Relaxed surfaces of RbIrPt2Se6 (P-31m)

Miller indices refer to the conventional cell with roughly a = 6.5 Å, c = 7.8 Å. A slab's termination, or an adsorbate's site, needn't be the most stable one. Unless it was free, the lattice is the bulk crystal's, which may come from another functional.

A (0001) slab (2 Ir, 4 Pt, 2 Rb and 12 Se atoms), relaxed in r2SCAN+rVV10 with the first 7 atoms held:
20
Lattice="6.4365 0 0 -3.2183 5.5742 0 0 0 29.1699" pbc="T T F"
Rb 0 0 13.235
Se 4.29 0 15.935
Se 1.073 1.859 15.935
Se -2.145 3.715 15.935
Ir 0 0 17.228
Pt 3.218 1.858 17.228
Pt 0 3.716 17.228
Se 4.317 0 8.059
Se 1.06 1.836 8.059
Se -2.158 3.738 8.059
Pt 3.218 1.858 9.347
Pt 0 3.716 9.347
Ir 0 0 9.369
Se 2.16 0 10.656
Se -1.08 1.871 10.656
Se 2.138 3.704 10.656
Se 2.152 0 18.525
Se -1.076 1.863 18.525
Se 2.142 3.711 18.525
Rb 0 0 21.009
